Relaxed surfaces of C18B23N23 (Cm)

Miller indices refer to the conventional cell with roughly a = 7.4 Å, b = 39.9 Å, c = 4.3 Å, beta = 112.9°. A slab's termination, or an adsorbate's site, needn't be the most stable one. Unless it was free, the lattice is the bulk crystal's, which may come from another functional.

A (100) slab (69 B, 54 C and 69 N atoms), relaxed in r2SCAN with the first 64 atoms held:
192
Lattice="4.3079 0 0 0 39.8528 0 0 0 20.2483" pbc="T T F"
C 1.384 0 10.072
C 2.823 0 10.072
C 0.666 1.221 10.075
C 3.543 1.226 10.075
C 1.389 2.447 10.081
C 2.821 2.461 10.082
C 0.68 3.671 10.093
C 3.544 3.688 10.093
C 1.395 4.884 10.107
C 2.803 4.904 10.108
N 3.464 6.139 10.123
B 0.603 6.174 10.124
N 1.302 7.425 10.136
B 2.734 7.404 10.136
B 0.587 8.674 10.144
N 3.458 8.654 10.143
N 1.304 9.919 10.148
B 2.742 9.912 10.149
N 1.304 29.934 10.148
B 2.742 29.941 10.149
B 0.587 31.179 10.144
N 3.458 31.199 10.143
N 1.302 32.428 10.136
B 2.734 32.449 10.136
B 0.603 33.679 10.124
N 3.464 33.714 10.123
C 2.803 34.949 10.108
C 1.395 34.969 10.107
C 0.68 36.182 10.093
C 3.544 36.165 10.093
C 1.389 37.406 10.081
C 2.821 37.392 10.082
C 0.666 38.631 10.075
C 3.543 38.627 10.075
B 0.588 11.172 10.153
N 3.457 11.163 10.152
N 1.303 12.419 10.157
B 2.741 12.42 10.16
B 0.586 13.675 10.167
N 3.456 13.669 10.167
N 1.301 14.921 10.176
B 2.739 14.925 10.176
B 0.583 16.176 10.175
N 3.454 16.173 10.173
N 1.3 17.424 10.171
B 2.737 17.425 10.172
B 0.583 18.676 10.169
N 3.453 18.675 10.168
N 1.299 19.926 10.165
B 2.737 19.926 10.168
B 0.583 21.177 10.169
N 3.453 21.178 10.168
N 1.3 22.429 10.171
B 2.737 22.427 10.172
B 0.583 23.677 10.175
N 3.454 23.68 10.173
N 1.301 24.931 10.176
B 2.739 24.927 10.176
B 0.586 26.178 10.167
N 3.456 26.184 10.167
N 1.303 27.433 10.157
B 2.741 27.433 10.16
B 0.588 28.681 10.153
N 3.457 28.689 10.152
C 0.035 15.044 6.625
C 1.444 15.026 6.625
C 2.182 16.24 6.598
C 3.63 16.257 6.597
C 0.03 17.479 6.575
C 1.462 17.466 6.576
C 2.184 18.701 6.561
C 3.616 18.706 6.561
C 0.024 19.926 6.557
C 1.467 19.926 6.557
C 3.616 21.147 6.561
C 2.184 21.152 6.561
C 0.03 22.373 6.575
C 1.462 22.387 6.576
C 2.182 23.613 6.598
C 3.63 23.596 6.597
C 0.035 24.809 6.625
C 1.444 24.827 6.625
B 1.379 0 6.659
N 4.249 0 6.654
N 2.095 1.252 6.658
B 3.533 1.251 6.662
B 1.379 2.503 6.67
N 4.249 2.503 6.667
N 2.095 3.755 6.677
B 3.533 3.753 6.683
B 1.38 5.005 6.698
N 4.25 5.006 6.695
N 2.096 6.259 6.707
B 3.534 6.255 6.706
B 1.381 7.51 6.712
N 4.251 7.509 6.713
N 2.097 8.765 6.714
B 3.535 8.758 6.713
B 1.381 10.017 6.709
N 4.252 10.009 6.71
N 2.098 11.275 6.699
B 3.535 11.255 6.7
B 1.375 12.526 6.682
N 4.25 12.503 6.683
N 2.105 13.789 6.656
B 3.551 13.755 6.658
N 2.105 26.064 6.656
B 3.551 26.097 6.658
B 1.375 27.327 6.682
N 4.25 27.349 6.683
N 2.098 28.578 6.699
B 3.535 28.597 6.7
B 1.381 29.836 6.709
N 4.252 29.843 6.71
N 2.097 31.088 6.714
B 3.535 31.095 6.713
B 1.381 32.343 6.712
N 4.251 32.344 6.713
N 2.096 33.593 6.707
B 3.534 33.598 6.706
B 1.38 34.848 6.698
N 4.25 34.846 6.695
N 2.095 36.098 6.677
B 3.533 36.1 6.683
N 4.249 37.35 6.667
B 1.379 37.35 6.67
N 2.095 38.601 6.658
B 3.533 38.602 6.662
B 4.094 5.004 13.647
N 0.504 6.258 13.626
B 1.942 6.254 13.626
N 2.658 7.508 13.605
B 4.097 7.509 13.607
N 0.505 8.764 13.593
B 1.943 8.756 13.593
N 2.659 10.008 13.585
B 4.097 10.016 13.585
N 0.505 11.273 13.581
B 1.942 11.254 13.58
N 2.658 12.502 13.58
B 4.09 12.524 13.578
N 0.512 13.788 13.58
B 1.958 13.754 13.579
C 2.75 15.043 13.583
C 4.159 15.024 13.582
C 0.589 16.239 13.584
C 2.037 16.256 13.585
C 2.745 17.479 13.585
C 4.177 17.465 13.585
C 0.59 18.701 13.585
C 2.022 18.706 13.586
C 2.738 19.926 13.585
C 4.181 19.926 13.586
C 2.022 21.147 13.586
C 0.59 21.152 13.585
C 2.745 22.374 13.585
C 4.177 22.388 13.585
C 0.589 23.614 13.584
C 2.037 23.597 13.585
C 2.75 24.81 13.583
C 4.159 24.829 13.582
N 0.512 26.065 13.58
B 1.958 26.099 13.579
B 4.09 27.329 13.578
N 2.658 27.351 13.58
N 0.505 28.579 13.581
B 1.942 28.599 13.58
N 2.659 29.845 13.585
B 4.097 29.837 13.585
N 0.505 31.089 13.593
B 1.943 31.097 13.593
N 2.658 32.345 13.605
B 4.097 32.344 13.607
N 0.504 33.594 13.626
B 1.942 33.599 13.626
B 4.094 34.849 13.647
N 2.655 0 13.684
B 4.093 0 13.681
N 0.501 1.252 13.683
B 1.939 1.251 13.679
N 2.655 2.503 13.678
B 4.093 2.502 13.675
N 0.502 3.755 13.669
B 1.94 3.753 13.663
N 2.657 5.006 13.651
N 2.657 34.847 13.651
N 0.502 36.098 13.669
B 1.94 36.1 13.663
N 2.655 37.35 13.678
B 4.093 37.351 13.675
N 0.501 38.601 13.683
B 1.939 38.602 13.679

A (010) slab (23 B, 18 C and 23 N atoms), relaxed in r2SCAN:
64
Lattice="4.3079 0 0 -1.5142 6.9645 0 0 0 33.0182" pbc="T T F"
N 2.794 0.094 6.499
B 4.03 0.063 6.883
N 2.034 3.553 7.667
B 2.133 0.061 7.757
N 0.687 0.037 7.866
B 3.274 3.538 8.04
B 1.379 3.535 8.938
N -0.067 3.522 9.013
N 2.825 0.03 9.068
B 4.257 0.019 9.128
N 2.072 3.521 10.24
B 3.508 3.518 10.286
B 0.62 6.96 10.324
N -0.828 6.954 10.377
N -0.076 3.513 11.514
B 1.362 3.515 11.502
C -1.489 6.924 11.61
C 1.41 6.923 11.621
N 2.076 3.501 12.753
B 3.512 3.503 12.766
C -0.75 6.896 12.823
C 0.697 6.896 12.836
N -0.078 3.492 14.01
B 1.359 3.494 14.008
C -1.471 6.873 14.048
C 1.405 6.873 14.06
N 2.075 3.484 15.257
B 3.513 3.486 15.26
C -0.749 6.859 15.284
C 0.682 6.859 15.288
N -0.079 3.48 16.509
B 1.359 3.483 16.509
C -1.467 6.855 16.509
C 1.399 6.854 16.509
C -0.749 6.859 17.734
C 0.682 6.859 17.73
N 2.075 3.484 17.761
B 3.513 3.486 17.758
N -0.078 3.492 19.009
B 1.359 3.494 19.011
C -1.471 6.873 18.97
C 1.405 6.873 18.958
C -0.75 6.896 20.195
C 0.697 6.896 20.182
N 2.076 3.501 20.265
B 3.512 3.503 20.253
C -1.489 6.924 21.408
C 1.41 6.923 21.397
N -0.076 3.513 21.504
B 1.362 3.515 21.516
N -0.828 6.954 22.641
B 3.508 3.518 22.733
B 0.62 6.96 22.694
N 2.072 3.521 22.778
B 4.257 0.019 23.89
N 2.825 0.03 23.951
N -0.067 3.522 24.005
B 1.379 3.535 24.08
B 3.274 3.538 24.978
N 0.687 0.037 25.152
B 2.133 0.061 25.261
N 2.034 3.553 25.351
B 4.03 0.063 26.135
N 2.794 0.094 26.519

A (110) slab (46 B, 36 C and 46 N atoms), relaxed in r2SCAN with the first 48 atoms held:
128
Lattice="4.3079 0 0 1.3968 20.2284 0 0 0 26.6828" pbc="T T F"
N 0.67 6.045 10.884
B 2.117 6.079 10.879
C 2.909 4.806 11.084
C 4.317 4.825 11.081
C 0.75 3.625 11.277
C 2.194 3.609 11.28
C 2.904 2.401 11.479
C 4.335 2.415 11.477
C 0.749 1.197 11.682
C 2.18 1.192 11.683
C 1.427 20.217 11.891
C 4.295 20.217 11.891
C 2.146 19.01 12.104
C 3.577 19.014 12.103
C 1.424 17.795 12.324
C 4.3 17.808 12.321
C 2.147 16.588 12.546
C 3.591 16.605 12.544
C 1.406 15.393 12.77
C 4.306 15.412 12.766
B 3.514 14.145 13.005
N 2.067 14.179 12.998
B 1.337 12.935 13.228
N 4.213 12.914 13.232
N 2.061 11.705 13.451
B 3.498 11.685 13.455
B 1.345 10.466 13.673
N 4.215 10.459 13.673
N 2.061 9.234 13.891
B 3.499 9.226 13.894
B 1.344 7.998 14.115
N 4.214 7.998 14.112
N 2.059 6.769 14.337
B 3.497 6.763 14.338
B 1.342 5.533 14.562
N 4.212 5.536 14.562
N 2.057 4.303 14.774
B 3.494 4.3 14.776
B 1.34 3.069 14.989
N 4.211 3.07 14.988
N 2.056 1.837 15.2
B 3.494 1.837 15.201
B 1.34 0.605 15.415
N 4.21 0.604 15.413
N 3.453 19.6 15.631
B 4.891 19.602 15.632
N 1.3 18.369 15.849
B 2.737 18.37 15.85
N 3.531 10.612 6.733
B 4.769 10.23 6.783
N 1.43 9.273 6.922
B 2.875 9.349 6.916
B 0.697 8.015 7.117
N 3.569 8.062 7.109
N 1.421 6.801 7.306
B 2.86 6.814 7.305
B 0.702 5.563 7.505
N 3.573 5.578 7.502
N 1.419 4.335 7.701
B 2.857 4.336 7.704
B 0.702 3.098 7.903
N 3.572 3.103 7.895
N 1.418 1.866 8.101
B 2.855 1.866 8.104
B 0.701 0.631 8.312
N 3.571 0.633 8.307
N 2.814 19.627 8.519
B 4.252 19.627 8.524
B 2.098 18.395 8.742
N 4.968 18.395 8.738
N 2.814 17.164 8.962
B 4.251 17.164 8.965
B 2.097 15.935 9.193
N 4.968 15.933 9.188
N 2.814 14.704 9.424
B 4.252 14.705 9.423
B 2.099 13.477 9.653
N 4.968 13.472 9.651
N 2.815 12.246 9.891
B 4.252 12.244 9.872
B 2.101 11.017 10.091
N 4.97 11.006 10.089
N 2.817 9.779 10.298
B 4.254 9.774 10.295
N 0.663 8.529 10.494
B 2.1 8.551 10.494
N 2.815 7.315 10.686
B 4.248 7.296 10.69
N 3.454 17.136 16.066
B 4.891 17.139 16.064
N 1.301 15.903 16.279
B 2.739 15.906 16.276
N 3.456 14.667 16.478
B 4.894 14.67 16.472
N 1.303 13.433 16.671
B 2.741 13.432 16.679
N 3.458 12.193 16.872
B 4.895 12.201 16.875
N 1.304 10.967 17.084
B 2.742 10.962 17.087
N 3.458 9.72 17.3
B 4.895 9.742 17.296
N 1.303 8.51 17.509
B 2.736 8.491 17.512
N 3.467 7.243 17.73
B 0.605 7.279 17.723
C 1.398 6.007 17.946
C 2.808 6.027 17.943
C 0.686 4.813 18.156
C 3.546 4.83 18.152
C 1.395 3.608 18.365
C 2.826 3.623 18.363
C 0.673 2.4 18.576
C 3.548 2.406 18.575
C 1.39 1.197 18.786
C 2.832 1.2 18.786
C 2.071 20.223 18.996
C 4.947 20.222 18.995
C 2.794 19.011 19.205
C 4.227 19.008 19.206
C 2.087 17.804 19.413
C 4.95 17.804 19.411
C 2.797 16.6 19.615
C 4.206 16.622 19.61
B 2.031 15.271 19.83
N 4.881 15.383 19.814
N 2.673 13.995 20.032
B 3.898 14.414 19.966

A (130) slab (46 B, 36 C and 46 N atoms), relaxed in r2SCAN with the first 48 atoms held:
128
Lattice="4.3079 0 0 -0.1173 22.4988 0 0 0 25.2624" pbc="T T F"
N 2.698 9.302 10.444
B 4.136 9.298 10.445
N 1.943 16.362 10.647
B 3.381 16.369 10.644
C 1.389 1.041 10.736
C 2.821 1.029 10.743
N 0.543 8.192 11.022
B 1.98 8.19 11.025
B 1.227 15.252 11.225
N 4.097 15.258 11.221
C 3.426 22.446 11.322
C 0.562 22.461 11.315
N 2.696 7.083 11.601
B 4.134 7.082 11.603
N 1.943 14.135 11.805
B 3.38 14.153 11.796
C 1.278 21.393 11.89
C 2.685 21.376 11.9
N 0.542 5.973 12.179
B 1.98 5.973 12.181
B 1.22 13.024 12.378
N 4.096 13.043 12.369
B 0.486 20.259 12.504
N 3.347 20.289 12.487
N 2.696 4.864 12.758
B 4.133 4.865 12.76
B 3.397 11.929 12.939
N 1.95 11.898 12.954
N 1.185 19.156 13.096
B 2.617 19.175 13.086
N 0.542 3.757 13.341
B 1.98 3.758 13.342
C 1.288 10.797 13.514
C 4.189 10.779 13.523
B 0.469 18.054 13.683
N 3.34 18.071 13.673
N 2.696 2.65 13.925
B 4.134 2.652 13.926
C 2.029 9.713 14.066
C 3.473 9.698 14.074
N 1.186 16.953 14.265
B 2.624 16.959 14.262
N 0.543 1.543 14.508
B 1.98 1.546 14.508
C 1.307 8.621 14.626
C 4.183 8.609 14.632
N 3.34 15.852 14.846
B 0.47 15.846 14.851
N 4.168 1.7 6.526
B 1.097 1.358 6.703
N 3.446 8.691 6.832
B 0.422 8.508 6.913
N 2.657 16.075 6.999
B 3.512 0.573 7.119
N 2.067 0.501 7.152
B 3.894 15.724 7.157
C 1.421 7.554 7.372
C 2.821 7.584 7.361
N 0.556 14.853 7.58
B 2.001 14.926 7.553
N 4.089 21.918 7.727
B 1.217 21.879 7.75
C 0.674 6.463 7.908
C 3.542 6.474 7.904
B 4.13 13.716 8.15
N 2.695 13.759 8.13
N 1.942 20.791 8.325
B 3.379 20.807 8.32
C 1.392 5.369 8.457
C 2.82 5.378 8.453
N 0.547 12.619 8.704
B 1.986 12.634 8.703
B 1.224 19.693 8.919
N 4.094 19.698 8.909
C 0.666 4.281 9.017
C 3.541 4.282 9.017
N 2.699 11.524 9.283
B 4.136 11.509 9.283
N 1.942 18.593 9.512
B 3.378 18.592 9.491
C 1.384 3.2 9.583
C 2.824 3.199 9.584
N 0.546 10.407 9.861
B 1.984 10.407 9.861
B 1.227 17.479 10.074
N 4.097 17.479 10.071
C 0.665 2.121 10.157
C 3.543 2.116 10.159
N 2.698 0.434 15.091
B 4.135 0.438 15.085
C 2.029 7.528 15.199
C 3.459 7.523 15.201
N 1.186 14.74 15.426
B 2.624 14.741 15.436
N 0.428 21.82 15.654
B 1.866 21.823 15.661
C 1.31 6.447 15.775
C 4.177 6.444 15.774
B 0.469 13.638 16.014
N 3.341 13.629 16.011
N 2.583 20.698 16.225
B 4.02 20.712 16.22
C 2.028 5.366 16.349
C 3.46 5.368 16.348
N 1.188 12.54 16.605
B 2.625 12.526 16.613
N 0.432 19.595 16.788
B 1.87 19.584 16.795
C 1.307 4.276 16.924
C 4.186 4.284 16.919
N 3.334 11.416 17.205
B 0.462 11.453 17.181
B 4.015 18.499 17.342
N 2.579 18.456 17.362
C 2.028 3.188 17.491
C 3.469 3.2 17.486
N 1.194 10.329 17.773
B 2.64 10.257 17.803
B 1.886 17.289 17.939
N 0.441 17.361 17.911
C 4.216 2.121 18.047
C 1.308 2.091 18.059
B 0.225 9.467 18.212
B 3.779 16.492 18.335
N 3.295 9.122 18.38
B 3.217 1.18 18.532
N 2.542 16.139 18.49
N 1.933 0.998 18.617
